Relaxed point defects in W2Se2STe (P3m1)

Each is one defect in a periodic cell, named by the atoms that it adds and removes. Nearby atoms may have rearranged, and its site needn't be the most stable one. Unless it was free, the lattice is the bulk crystal's, which may come from another functional.

Se in place of one W atom (S9Se19Te9W17, charge -1, atomic moments summing to 0.8 μB), loosely relaxed in r2SCAN+rVV10:
54
Lattice="9.9674 0 0 4.9837 8.632 0 0 0 13.2346" pbc="T T T"
W 3.329 1.912 0.019
W 6.653 1.914 0.013
W 9.976 1.912 0.024
W 4.987 4.785 0.016
W 8.319 4.784 0.015
W 11.635 4.793 0.019
W 6.653 7.664 0.019
W 9.983 7.674 0.014
W 13.288 7.674 0.015
Se 1.674 0.954 1.68
Se 4.997 0.961 1.675
Se 8.313 0.959 1.677
Se 3.333 3.832 1.679
Se 6.657 3.834 1.67
Se 9.981 3.835 1.679
Se 4.981 6.709 1.663
Se 8.332 6.708 1.661
Se 11.638 6.716 1.678
S 6.663 7.274 4.457
S 6.596 2.013 4.694
S 9.815 2.056 4.726
S 5.017 4.8 4.786
S 8.245 4.814 4.812
S 11.64 4.861 4.759
S 13.344 7.743 4.825
S 3.39 2.039 4.868
S 9.879 7.773 4.869
Se 1.503 0.251 5.998
W 8.182 1.1 6.226
W 3.362 3.937 6.231
W 9.936 3.922 6.186
W 11.621 6.793 6.223
W 5.095 1.105 6.306
W 6.618 3.816 6.322
W 5.106 6.675 6.271
W 8.167 6.709 6.277
Te 10.083 1.944 8.014
Te 11.619 4.868 8.103
Te 9.916 7.732 8.126
Te 13.336 7.746 8.094
Te 4.959 4.788 8.237
Te 8.331 4.786 8.174
Te 6.695 1.949 8.307
Te 3.393 1.98 8.256
Te 6.647 7.481 8.495
Se 1.671 0.956 11.602
Se 4.994 0.961 11.594
Se 8.324 0.963 11.596
Se 3.327 3.834 11.6
Se 6.657 3.839 11.595
Se 9.984 3.829 11.597
Se 4.986 6.712 11.605
Se 8.325 6.709 11.602
Se 11.639 6.713 11.591

Se in place of one W atom (S9Se19Te9W17, charge +1, atomic moments summing to 0.8 μB), relaxed in r2SCAN+rVV10:
54
Lattice="9.9674 0 0 4.9837 8.632 0 0 0 13.2346" pbc="T T T"
W 3.334 1.922 0.01
W 6.656 1.92 0.009
W 9.982 1.921 0.016
W 4.992 4.8 0.01
W 8.318 4.799 0.009
W 11.644 4.801 0.013
W 6.657 7.679 0.017
W 9.982 7.677 0.014
W 13.301 7.677 0.011
Se 1.681 0.97 1.672
Se 4.998 0.971 1.668
Se 8.32 0.965 1.662
Se 3.34 3.84 1.67
Se 6.659 3.842 1.658
Se 9.986 3.849 1.659
Se 4.997 6.72 1.663
Se 8.327 6.719 1.661
Se 11.646 6.721 1.667
S 9.762 2.146 4.642
S 6.75 7.372 4.633
S 8.229 4.742 4.718
S 6.62 1.955 4.764
S 5.003 4.749 4.773
S 11.664 4.785 4.824
S 9.966 7.715 4.823
S 13.289 7.674 4.76
S 3.345 1.931 5.01
Se 0.983 0.562 5.999
W 8.242 1.014 6.226
W 9.885 3.966 6.226
W 5.005 6.644 6.216
W 8.374 6.573 6.222
W 5.074 1.019 6.308
W 6.635 3.822 6.319
W 3.409 3.89 6.312
W 11.634 6.727 6.259
Te 10.009 2.012 8.095
Te 6.753 7.655 8.093
Te 13.339 7.7 8.134
Te 8.302 4.787 8.244
Te 11.644 4.812 8.165
Te 9.98 7.685 8.163
Te 6.684 1.919 8.275
Te 3.435 1.995 8.337
Te 5.012 4.84 8.259
Se 1.676 0.966 11.594
Se 5 0.963 11.596
Se 8.329 0.968 11.594
Se 3.336 3.847 11.595
Se 6.659 3.845 11.593
Se 9.986 3.842 11.595
Se 5.002 6.727 11.595
Se 8.321 6.725 11.596
Se 11.645 6.723 11.592

Te in place of one W atom (S9Se18Te10W17, charge +2), relaxed in r2SCAN+rVV10:
54
Lattice="9.9674 0 0 4.9837 8.632 0 0 0 13.2346" pbc="T T T"
W 3.335 1.921 0.009
W 6.655 1.921 0.006
W 9.98 1.919 0.014
W 4.991 4.799 0.006
W 8.319 4.798 0.006
W 11.645 4.801 0.009
W 6.655 7.678 0.016
W 9.982 7.675 0.012
W 13.3 7.675 0.009
Se 1.68 0.97 1.668
Se 5 0.971 1.662
Se 8.319 0.965 1.655
Se 3.341 3.84 1.664
Se 6.659 3.843 1.65
Se 9.987 3.85 1.65
Se 4.996 6.718 1.657
Se 8.327 6.718 1.653
Se 11.646 6.72 1.663
S 9.689 2.19 4.594
S 6.743 7.295 4.59
S 8.223 4.741 4.69
S 6.626 1.956 4.775
S 5.008 4.746 4.787
S 11.66 4.777 4.841
S 9.955 7.718 4.84
S 13.263 7.658 4.772
S 3.432 1.979 4.933
Te 1.148 0.664 5.908
W 8.228 0.989 6.23
W 9.853 4.013 6.245
W 8.399 6.524 6.242
W 4.971 6.64 6.22
W 5.092 1.023 6.32
W 6.654 3.83 6.334
W 3.42 3.904 6.33
W 11.607 6.71 6.276
Te 9.943 2.034 8.145
Te 6.736 7.597 8.13
Te 13.328 7.694 8.141
Te 11.637 4.803 8.193
Te 9.968 7.687 8.19
Te 6.696 1.92 8.295
Te 3.42 1.991 8.301
Te 5.024 4.848 8.282
Te 8.303 4.787 8.291
Se 1.676 0.965 11.594
Se 4.999 0.964 11.594
Se 8.329 0.966 11.592
Se 3.338 3.842 11.592
Se 6.659 3.844 11.591
Se 9.987 3.84 11.593
Se 5.001 6.727 11.593
Se 8.321 6.725 11.595
Se 11.646 6.722 11.589

Te in place of one W atom (S9Se18Te10W17, charge -2), loosely relaxed in r2SCAN+rVV10:
54
Lattice="9.9674 0 0 4.9837 8.632 0 0 0 13.2346" pbc="T T T"
W 3.326 1.929 0.019
W 6.648 1.924 0.015
W 9.969 1.928 0.02
W 4.986 4.802 0.017
W 8.313 4.802 0.016
W 11.635 4.807 0.013
W 6.649 7.678 0.018
W 9.975 7.684 0.014
W 13.292 7.68 0.014
Se 1.668 0.97 1.678
Se 4.991 0.972 1.678
Se 8.31 0.967 1.674
Se 3.329 3.85 1.679
Se 6.653 3.845 1.674
Se 9.98 3.853 1.674
Se 4.987 6.724 1.673
Se 8.321 6.724 1.67
Se 11.637 6.726 1.678
S 6.673 7.368 4.623
S 3.482 2.04 4.715
S 6.633 1.968 4.72
S 9.756 2.095 4.677
S 5.008 4.782 4.741
S 8.267 4.786 4.78
S 11.631 4.825 4.81
S 9.956 7.696 4.824
S 13.321 7.706 4.814
Te 1.536 0.793 5.979
W 5.091 1.012 6.269
W 8.205 1.032 6.266
W 6.626 3.83 6.308
W 3.388 3.931 6.258
W 9.909 3.917 6.252
W 4.997 6.631 6.268
W 8.307 6.647 6.265
W 11.649 6.754 6.259
Te 11.631 4.816 8.142
Te 9.906 1.989 8.225
Te 4.973 4.794 8.236
Te 8.303 4.794 8.203
Te 9.956 7.699 8.152
Te 13.328 7.711 8.158
Te 6.636 1.929 8.255
Te 3.399 1.98 8.251
Te 6.659 7.571 8.278
Se 1.668 0.971 11.599
Se 4.988 0.974 11.594
Se 8.315 0.973 11.595
Se 3.33 3.846 11.595
Se 6.653 3.85 11.595
Se 9.976 3.846 11.595
Se 4.991 6.725 11.597
Se 8.317 6.725 11.597
Se 11.635 6.728 11.588

Te in place of one W atom (S9Se18Te10W17, charge +1, atomic moments summing to 0.8 μB), relaxed in r2SCAN+rVV10:
54
Lattice="9.9674 0 0 4.9837 8.632 0 0 0 13.2346" pbc="T T T"
W 3.336 1.922 0.004
W 6.656 1.92 0.001
W 9.983 1.921 0.01
W 4.994 4.799 0.002
W 8.319 4.799 0.001
W 11.646 4.802 0.004
W 6.659 7.677 0.011
W 9.984 7.677 0.004
W 13.301 7.675 0.002
Se 9.988 3.852 1.649
Se 1.682 0.969 1.666
Se 5.001 0.97 1.66
Se 8.319 0.964 1.653
Se 3.342 3.842 1.661
Se 6.661 3.842 1.651
Se 4.996 6.718 1.654
Se 8.331 6.718 1.652
Se 11.646 6.721 1.66
S 9.681 2.183 4.597
S 6.734 7.292 4.592
S 8.226 4.745 4.736
S 6.615 1.961 4.769
S 5.006 4.743 4.779
S 11.657 4.784 4.846
S 9.961 7.711 4.847
S 13.282 7.67 4.767
S 3.413 1.971 4.963
Te 1.141 0.658 5.899
W 8.217 0.998 6.237
W 9.871 3.97 6.247
W 4.978 6.627 6.232
W 8.368 6.563 6.245
W 5.094 1.019 6.326
W 6.633 3.823 6.339
W 3.418 3.907 6.329
W 11.634 6.728 6.273
Te 9.943 2.027 8.141
Te 6.73 7.6 8.135
Te 11.638 4.812 8.184
Te 9.977 7.68 8.182
Te 13.334 7.697 8.151
Te 6.682 1.919 8.307
Te 3.439 1.998 8.328
Te 5.01 4.834 8.295
Te 8.3 4.788 8.264
Se 1.678 0.965 11.589
Se 5 0.964 11.588
Se 8.331 0.967 11.587
Se 3.338 3.844 11.587
Se 6.661 3.844 11.585
Se 9.987 3.841 11.588
Se 5.004 6.726 11.588
Se 8.323 6.724 11.589
Se 11.646 6.722 11.582

Te in place of one W atom (S9Se18Te10W17, charge -1, atomic moments summing to 0.8 μB), loosely relaxed in r2SCAN+rVV10:
54
Lattice="9.9674 0 0 4.9837 8.632 0 0 0 13.2346" pbc="T T T"
W 3.325 1.927 0.016
W 6.647 1.925 0.008
W 9.969 1.928 0.014
W 4.987 4.803 0.011
W 8.313 4.803 0.01
W 11.635 4.808 0.008
W 6.649 7.68 0.013
W 9.976 7.683 0.009
W 13.292 7.681 0.007
Se 1.667 0.971 1.673
Se 4.992 0.971 1.67
Se 8.309 0.967 1.665
Se 6.653 3.846 1.665
Se 3.33 3.85 1.671
Se 9.98 3.855 1.665
Se 4.987 6.724 1.664
Se 8.322 6.725 1.662
Se 11.639 6.726 1.67
S 6.685 7.351 4.62
S 3.48 2.036 4.726
S 6.64 1.968 4.738
S 9.726 2.114 4.669
S 5.02 4.792 4.757
S 8.26 4.787 4.774
S 11.634 4.825 4.824
S 9.977 7.684 4.822
S 13.329 7.709 4.834
Te 1.465 0.77 5.946
W 5.091 0.997 6.265
W 8.208 1.034 6.289
W 6.632 3.834 6.318
W 3.402 3.927 6.262
W 9.901 3.942 6.262
W 5.012 6.639 6.289
W 8.341 6.642 6.271
W 11.657 6.751 6.274
Te 3.327 1.947 8.138
Te 4.985 4.805 8.249
Te 8.302 4.801 8.229
Te 11.637 4.818 8.159
Te 9.972 7.692 8.168
Te 13.339 7.713 8.177
Te 6.629 1.932 8.267
Te 9.891 2.006 8.257
Te 6.677 7.572 8.3
Se 1.668 0.972 11.596
Se 4.985 0.974 11.592
Se 8.316 0.973 11.591
Se 3.33 3.844 11.592
Se 9.977 3.848 11.593
Se 6.653 3.851 11.592
Se 4.992 6.726 11.593
Se 8.318 6.727 11.594
Se 11.637 6.728 11.584

W in place of one S atom (S8Se18Te9W19, charge +2), loosely relaxed in r2SCAN+rVV10:
54
Lattice="9.9674 0 0 4.9837 8.632 0 0 0 13.2346" pbc="T T T"
W 3.321 1.925 0.072
W 6.646 1.925 0.071
W 9.969 1.918 0.056
W 4.981 4.792 0.062
W 8.299 4.789 0.072
W 11.634 4.791 0.071
W 6.636 7.67 0.073
W 9.968 7.672 0.068
W 13.297 7.67 0.073
Se 1.654 0.971 1.734
Se 4.988 0.965 1.719
Se 8.325 0.971 1.735
Se 3.331 3.843 1.721
Se 6.641 3.843 1.722
Se 9.973 3.826 1.736
Se 4.987 6.707 1.722
Se 8.309 6.716 1.72
Se 11.635 6.716 1.72
W 9.96 1.914 4.432
S 3.338 1.931 4.715
S 6.63 1.94 4.718
S 4.977 4.789 4.714
S 8.269 4.786 4.705
S 11.652 4.799 4.712
S 6.618 7.644 4.704
S 13.307 7.645 4.714
S 9.963 7.668 4.695
W 1.607 0.978 6.1
W 8.371 0.991 6.11
W 9.96 3.785 6.1
W 4.99 0.961 6.175
W 3.348 3.851 6.203
W 6.614 3.859 6.205
W 4.988 6.674 6.204
W 8.317 6.722 6.176
W 11.632 6.72 6.175
Te 3.309 1.916 8.087
Te 6.658 1.923 8.095
Te 9.974 1.922 8.114
Te 8.302 4.795 8.092
Te 11.623 4.785 8.088
Te 6.642 7.664 8.095
Te 9.969 7.672 8.086
Te 13.302 7.672 8.097
Te 4.977 4.788 8.156
Se 1.67 0.96 11.65
Se 4.989 0.966 11.65
Se 3.322 3.838 11.642
Se 6.651 3.839 11.643
Se 4.987 6.719 11.644
Se 11.637 6.717 11.65
Se 8.308 0.961 11.65
Se 9.971 3.844 11.651
Se 8.306 6.716 11.651

W in place of one S atom (S8Se18Te9W19, charge -2, atomic moments summing to 1.6 μB), loosely relaxed in r2SCAN+rVV10:
54
Lattice="9.9674 0 0 4.9837 8.632 0 0 0 13.2346" pbc="T T T"
W 3.307 1.906 0.037
W 6.638 1.897 0.038
W 9.946 1.9 0.012
W 4.972 4.775 0.04
W 8.295 4.761 0.041
W 11.615 4.773 0.038
W 6.621 7.648 0.04
W 9.957 7.651 0.035
W 13.283 7.658 0.033
Se 4.974 0.94 1.692
Se 1.627 0.956 1.699
Se 8.316 0.952 1.714
Se 3.315 3.823 1.702
Se 6.634 3.815 1.705
Se 9.962 3.788 1.709
Se 4.969 6.694 1.703
Se 8.299 6.696 1.693
Se 11.622 6.701 1.693
W 10.192 2.059 4.534
S 3.311 1.937 4.691
S 6.607 1.913 4.745
S 8.286 4.826 4.733
S 11.631 4.793 4.704
S 6.651 7.661 4.736
S 13.261 7.668 4.744
S 4.972 4.804 4.754
S 9.941 7.668 4.761
W 8.573 1.132 5.915
W 1.758 0.912 6.228
W 4.896 0.951 6.228
W 3.305 3.828 6.22
W 6.661 3.856 6.209
W 9.957 3.946 6.218
W 4.999 6.74 6.21
W 11.574 6.676 6.226
W 8.29 6.717 6.252
Te 6.679 1.889 8.077
Te 9.984 1.935 8.072
Te 4.983 4.808 8.101
Te 9.963 7.679 8.134
Te 13.276 7.731 8.088
Te 3.352 1.949 8.189
Te 8.275 4.802 8.187
Te 11.658 4.82 8.173
Te 6.629 7.656 8.189
Se 1.655 0.938 11.611
Se 4.974 0.945 11.616
Se 8.289 0.941 11.597
Se 3.315 3.824 11.615
Se 6.637 3.816 11.615
Se 9.957 3.825 11.604
Se 4.972 6.693 11.613
Se 8.292 6.69 11.62
Se 11.624 6.699 11.614

W in place of one S atom (S8Se18Te9W19, charge +1, atomic moments summing to 0.8 μB), loosely relaxed in r2SCAN+rVV10:
54
Lattice="9.9674 0 0 4.9837 8.632 0 0 0 13.2346" pbc="T T T"
W 3.322 1.92 0.027
W 6.647 1.92 0.028
W 9.97 1.917 0.007
W 4.983 4.791 0.022
W 8.303 4.788 0.026
W 11.632 4.791 0.026
W 6.639 7.67 0.027
W 9.968 7.67 0.022
W 13.296 7.669 0.029
Se 1.65 0.971 1.687
Se 4.989 0.96 1.676
Se 8.331 0.971 1.689
Se 3.33 3.839 1.679
Se 6.645 3.84 1.679
Se 9.974 3.821 1.688
Se 4.989 6.708 1.679
Se 8.31 6.715 1.675
Se 11.633 6.715 1.676
W 9.955 1.907 4.538
S 3.345 1.924 4.747
S 6.623 1.925 4.748
S 8.284 4.798 4.74
S 11.647 4.811 4.746
S 6.634 7.654 4.74
S 9.962 7.669 4.74
S 13.288 7.652 4.745
S 4.977 4.792 4.753
W 4.988 0.945 6.229
W 1.644 0.971 6.156
W 8.328 0.972 6.168
W 3.34 3.848 6.243
W 9.969 3.819 6.153
W 6.627 3.85 6.237
W 4.985 6.694 6.237
W 8.323 6.727 6.227
W 11.618 6.729 6.229
Te 3.316 1.919 8.145
Te 6.646 1.923 8.146
Te 9.971 1.922 8.125
Te 8.304 4.792 8.133
Te 11.625 4.791 8.142
Te 6.639 7.67 8.137
Te 9.964 7.672 8.146
Te 13.294 7.67 8.146
Te 4.978 4.79 8.165
Se 1.671 0.958 11.603
Se 4.989 0.964 11.606
Se 8.307 0.958 11.604
Se 3.325 3.837 11.602
Se 6.65 3.837 11.602
Se 9.972 3.844 11.602
Se 4.988 6.716 11.603
Se 8.306 6.714 11.606
Se 11.637 6.716 11.606

W in place of one Se atom (S9Se17Te9W19, charge +2), loosely relaxed in r2SCAN+rVV10:
54
Lattice="9.9674 0 0 4.9837 8.632 0 0 0 13.2346" pbc="T T T"
W 3.244 1.871 0.105
W 6.642 1.92 0.097
W 10.05 1.873 0.131
W 4.987 4.785 0.098
W 8.3 4.786 0.106
W 11.626 4.833 0.09
W 10.002 7.646 0.09
W 13.26 7.651 0.097
W 6.65 7.754 0.13
Se 4.977 0.936 1.749
Se 3.298 3.836 1.75
Se 8.314 0.946 1.756
W 1.693 0.971 1.843
Se 6.649 3.836 1.767
Se 10 3.834 1.762
Se 4.977 6.725 1.757
Se 8.325 6.737 1.763
Se 11.635 6.714 1.778
S 3.293 1.9 4.682
S 6.641 1.91 4.703
S 9.984 1.901 4.686
S 4.976 4.794 4.702
S 8.307 4.795 4.705
S 11.625 4.798 4.703
S 6.64 7.693 4.682
S 9.968 7.669 4.702
S 13.285 7.669 4.703
W 1.66 0.959 6.197
W 4.977 0.959 6.171
W 8.313 0.958 6.172
W 3.318 3.832 6.169
W 6.645 3.838 6.17
W 9.976 3.834 6.171
W 4.986 6.722 6.172
W 8.308 6.724 6.172
W 11.632 6.719 6.177
Te 3.324 1.919 8.088
Te 6.642 1.917 8.079
Te 9.96 1.921 8.09
Te 4.981 4.794 8.078
Te 8.305 4.794 8.078
Te 11.628 4.793 8.084
Te 6.644 7.666 8.09
Te 9.965 7.674 8.085
Te 13.293 7.674 8.087
Se 1.661 0.955 11.578
Se 11.636 6.715 11.643
Se 4.991 0.936 11.683
Se 8.314 0.942 11.696
Se 6.654 3.841 11.681
Se 9.982 3.848 11.69
Se 3.309 3.852 11.682
Se 4.974 6.724 11.694
Se 8.326 6.717 11.691

W in place of one Se atom (S9Se17Te9W19, charge -2), loosely relaxed in r2SCAN+rVV10:
54
Lattice="9.9674 0 0 4.9837 8.632 0 0 0 13.2346" pbc="T T T"
W 11.64 4.785 0.004
W 9.972 7.668 0.009
W 13.293 7.661 0.003
W 2.983 1.701 0.323
Se 6.671 3.843 1.638
Se 9.994 3.827 1.643
Se 8.321 6.723 1.648
W 1.402 0.795 1.704
Se 8.338 0.936 1.692
Se 5.011 0.969 1.665
Se 3.358 3.83 1.653
Se 4.997 6.738 1.685
Se 11.634 6.701 1.655
S 3.324 1.938 4.831
S 6.648 1.941 4.827
S 9.99 1.93 4.821
S 4.989 4.813 4.825
S 8.308 4.816 4.829
S 11.631 4.815 4.824
S 6.645 7.714 4.816
S 9.972 7.693 4.819
S 13.292 7.695 4.834
W 1.673 0.985 6.322
W 4.999 0.974 6.306
W 8.316 0.992 6.306
W 3.329 3.872 6.309
W 6.648 3.861 6.306
W 9.98 3.858 6.304
W 4.998 6.733 6.304
W 8.316 6.749 6.301
W 11.628 6.736 6.303
Te 3.338 1.946 8.226
Te 6.652 1.94 8.222
Te 9.977 1.943 8.223
Te 4.992 4.818 8.225
Te 8.313 4.821 8.219
Te 11.633 4.82 8.224
Te 6.652 7.694 8.22
Te 9.976 7.695 8.223
Te 13.301 7.696 8.22
Se 8.286 0.911 11.534
Se 9.998 3.87 11.527
Se 4.948 6.709 11.539
Se 8.364 6.709 11.526
Se 1.648 0.947 11.56
Se 4.976 1.007 11.643
Se 3.366 3.804 11.623
Se 6.666 3.839 11.574
Se 11.63 6.706 11.588
W 6.73 1.924 13.219
W 9.901 1.938 13.185
W 5.039 4.846 13.217
W 8.333 4.8 13.21
W 6.648 7.595 13.187

W in place of one Se atom (S9Se17Te9W19, charge +1, atomic moments summing to 0.9 μB), loosely relaxed in r2SCAN+rVV10:
54
Lattice="9.9674 0 0 4.9837 8.632 0 0 0 13.2346" pbc="T T T"
W 6.646 1.92 0.05
W 11.627 4.826 0.044
W 10.001 7.649 0.045
W 3.223 1.858 0.069
W 10.055 1.882 0.062
W 4.989 4.788 0.052
W 8.301 4.787 0.061
W 6.66 7.748 0.058
W 13.266 7.655 0.052
Se 4.97 0.931 1.698
Se 8.329 0.947 1.706
Se 3.29 3.829 1.699
Se 6.65 3.836 1.719
Se 10.01 3.822 1.711
Se 4.987 6.736 1.707
Se 11.637 6.712 1.725
Se 8.32 6.751 1.713
W 1.673 0.943 1.855
S 3.291 1.902 4.728
S 6.641 1.916 4.749
S 9.984 1.905 4.733
S 4.978 4.795 4.748
S 8.303 4.795 4.749
S 11.625 4.798 4.747
S 6.64 7.696 4.732
S 9.966 7.672 4.747
S 13.287 7.673 4.747
W 1.66 0.961 6.246
W 4.977 0.962 6.217
W 8.312 0.962 6.22
W 3.319 3.835 6.217
W 6.644 3.84 6.222
W 9.973 3.837 6.22
W 4.986 6.722 6.22
W 8.307 6.723 6.219
W 11.633 6.721 6.222
Te 3.322 1.919 8.132
Te 6.638 1.914 8.124
Te 9.956 1.921 8.135
Te 4.976 4.793 8.124
Te 8.302 4.794 8.124
Te 11.625 4.793 8.127
Te 6.641 7.664 8.135
Te 9.962 7.673 8.127
Te 13.289 7.673 8.131
Se 1.67 0.96 11.539
Se 4.996 0.949 11.647
Se 3.323 3.844 11.644
Se 6.653 3.84 11.639
Se 9.976 3.844 11.636
Se 4.98 6.722 11.647
Se 8.326 6.712 11.636
Se 11.638 6.713 11.599
Se 8.317 0.949 11.651

W in place of one Se atom (S9Se17Te9W19, charge -1, atomic moments summing to 2.6 μB), loosely relaxed in r2SCAN+rVV10:
54
Lattice="9.9674 0 0 4.9837 8.632 0 0 0 13.2346" pbc="T T T"
W 6.631 1.911 0.027
W 10.002 1.883 0.036
W 4.975 4.774 0.029
W 8.29 4.779 0.028
W 11.611 4.806 0.033
W 9.971 7.646 0.034
W 13.254 7.646 0.033
W 6.635 7.713 0.04
W 3.222 1.854 0.075
Se 4.953 0.936 1.692
Se 8.323 0.936 1.689
Se 3.289 3.812 1.69
Se 6.639 3.828 1.689
Se 9.982 3.809 1.681
Se 4.978 6.731 1.687
Se 8.292 6.732 1.681
Se 11.618 6.702 1.701
W 1.587 0.915 1.844
S 3.318 1.928 4.795
S 6.657 1.936 4.798
S 10.001 1.922 4.787
S 4.995 4.815 4.797
S 8.318 4.814 4.799
S 11.644 4.815 4.796
S 6.654 7.718 4.782
S 9.98 7.695 4.794
S 13.304 7.692 4.795
W 1.676 0.98 6.3
W 4.997 0.981 6.275
W 8.328 0.981 6.273
W 3.338 3.857 6.275
W 6.658 3.859 6.274
W 9.991 3.854 6.271
W 5.006 6.741 6.273
W 8.319 6.747 6.269
W 11.645 6.74 6.271
Te 3.343 1.941 8.196
Te 6.661 1.938 8.184
Te 9.977 1.943 8.193
Te 4.999 4.817 8.184
Te 8.322 4.818 8.177
Te 11.644 4.818 8.184
Te 6.661 7.688 8.195
Te 9.979 7.694 8.184
Te 13.308 7.693 8.185
Se 1.649 0.949 11.559
Se 8.288 0.942 11.615
Se 4.966 0.952 11.63
Se 3.309 3.818 11.629
Se 6.635 3.826 11.616
Se 9.96 3.838 11.606
Se 4.965 6.699 11.616
Se 8.304 6.703 11.609
Se 11.617 6.706 11.596

W in place of one Te atom (S9Se18Te8W19, charge -2, atomic moments summing to 1.6 μB), relaxed in r2SCAN+rVV10:
54
Lattice="9.9674 0 0 4.9837 8.632 0 0 0 13.2346" pbc="T T T"
W 3.323 1.903 0.015
W 6.639 1.909 0.016
W 9.966 1.919 0.029
W 4.983 4.797 0.011
W 8.305 4.781 0.013
W 11.619 4.787 0.012
W 6.636 7.67 0.011
W 9.968 7.674 0.01
W 13.289 7.665 0.015
Se 1.666 0.952 1.679
Se 4.987 0.955 1.679
Se 8.303 0.952 1.679
Se 3.323 3.832 1.667
Se 6.644 3.834 1.671
Se 9.967 3.843 1.679
Se 4.985 6.714 1.673
Se 8.308 6.711 1.668
Se 11.627 6.71 1.673
S 9.979 1.921 4.622
S 4.951 4.758 4.665
S 3.35 1.957 4.85
S 9.956 7.658 4.837
S 6.614 1.982 4.851
S 8.267 4.765 4.872
S 11.67 4.786 4.853
S 6.593 7.621 4.869
S 13.346 7.601 4.857
W 1.575 1.015 6.243
W 8.409 1.01 6.223
W 4.987 0.956 6.3
W 9.985 3.722 6.262
W 3.436 3.908 6.325
W 6.476 3.961 6.331
W 5.008 6.464 6.335
W 8.302 6.702 6.32
W 11.632 6.707 6.304
W 9.949 1.856 7.979
Te 3.243 1.921 8.198
Te 6.739 1.945 8.17
Te 8.334 4.73 8.219
Te 11.599 4.735 8.212
Te 6.604 7.709 8.214
Te 9.974 7.671 8.215
Te 13.366 7.721 8.179
Te 4.967 4.767 8.419
Se 1.647 0.966 11.589
Se 4.986 0.957 11.585
Se 8.321 0.964 11.589
Se 3.321 3.829 11.598
Se 6.646 3.827 11.593
Se 9.967 3.816 11.586
Se 4.982 6.717 11.589
Se 8.309 6.71 11.593
Se 11.629 6.711 11.591

W in place of one Te atom (S9Se18Te8W19, charge +1, atomic moments summing to 0.9 μB), relaxed in r2SCAN+rVV10:
54
Lattice="9.9674 0 0 4.9837 8.632 0 0 0 13.2346" pbc="T T T"
W 9.954 1.932 0.009
Se 1.663 0.969 1.643
Se 4.977 0.975 1.641
Se 8.29 0.968 1.648
Se 3.316 3.849 1.642
Se 6.639 3.849 1.644
Se 4.977 6.726 1.642
Se 8.299 6.729 1.642
Se 11.623 6.729 1.643
Se 9.961 3.862 1.65
S 9.975 1.894 4.652
S 3.353 1.964 4.831
S 4.991 4.775 4.833
S 6.625 7.577 4.827
S 6.646 1.918 4.874
S 8.338 4.751 4.898
S 11.612 4.787 4.884
S 13.287 7.636 4.863
S 9.949 7.665 4.862
W 1.596 0.956 6.194
W 4.963 0.959 6.324
W 8.457 0.997 6.3
W 9.997 3.648 6.343
W 6.62 3.848 6.341
W 3.337 3.882 6.328
W 4.963 6.652 6.328
W 8.303 6.703 6.344
W 11.62 6.72 6.334
W 10.154 1.625 8.102
Te 3.237 1.94 8.215
Te 6.708 1.908 8.209
Te 8.342 4.712 8.241
Te 11.598 4.748 8.242
Te 9.957 7.681 8.248
Te 13.32 7.695 8.249
Te 4.979 4.767 8.287
Te 6.591 7.674 8.251
Se 1.633 0.985 11.571
Se 4.978 0.973 11.566
Se 8.316 0.983 11.575
Se 6.641 3.849 11.571
Se 9.96 3.839 11.577
Se 3.314 3.851 11.572
Se 4.976 6.728 11.571
Se 8.3 6.727 11.569
Se 11.621 6.729 11.571
W 3.311 1.928 13.217
W 6.635 1.928 13.219
W 4.973 4.804 13.221
W 8.295 4.805 13.223
W 11.617 4.806 13.221
W 6.632 7.682 13.219
W 9.956 7.686 13.22
W 13.28 7.684 13.22

W in place of one Te atom (S9Se18Te8W19, charge -1, atomic moments summing to 2.5 μB), loosely relaxed in r2SCAN+rVV10:
54
Lattice="9.9674 0 0 4.9837 8.632 0 0 0 13.2346" pbc="T T T"
W 3.322 1.902 0.014
W 6.641 1.904 0.013
W 9.965 1.909 0.03
W 4.982 4.785 0.011
W 8.304 4.778 0.014
W 11.625 4.78 0.013
W 6.639 7.662 0.013
W 9.967 7.663 0.013
W 13.29 7.659 0.013
Se 1.668 0.947 1.677
Se 4.987 0.949 1.675
Se 8.302 0.946 1.677
Se 3.325 3.826 1.67
Se 6.645 3.827 1.671
Se 9.969 3.835 1.678
Se 4.986 6.704 1.672
Se 8.308 6.705 1.67
Se 11.63 6.703 1.672
S 9.963 1.909 4.668
S 3.339 1.941 4.829
S 6.627 1.939 4.838
S 4.975 4.789 4.773
S 8.275 4.789 4.834
S 11.657 4.792 4.829
S 6.627 7.641 4.834
S 13.299 7.641 4.839
S 9.958 7.661 4.837
W 1.593 0.998 6.259
W 4.983 0.957 6.303
W 8.395 1.008 6.274
W 9.969 3.758 6.255
W 3.377 3.868 6.314
W 6.577 3.879 6.316
W 4.987 6.63 6.317
W 8.299 6.707 6.316
W 11.628 6.707 6.306
W 9.996 1.927 8.033
Te 3.26 1.922 8.205
Te 6.702 1.921 8.198
Te 8.324 4.729 8.202
Te 11.602 4.73 8.206
Te 6.602 7.716 8.204
Te 9.968 7.67 8.214
Te 13.324 7.718 8.199
Te 4.974 4.786 8.284
Se 4.986 0.95 11.592
Se 1.65 0.959 11.596
Se 8.32 0.957 11.597
Se 3.323 3.824 11.595
Se 6.647 3.825 11.594
Se 9.969 3.813 11.595
Se 4.984 6.708 11.592
Se 8.308 6.704 11.596
Se 11.63 6.704 11.595
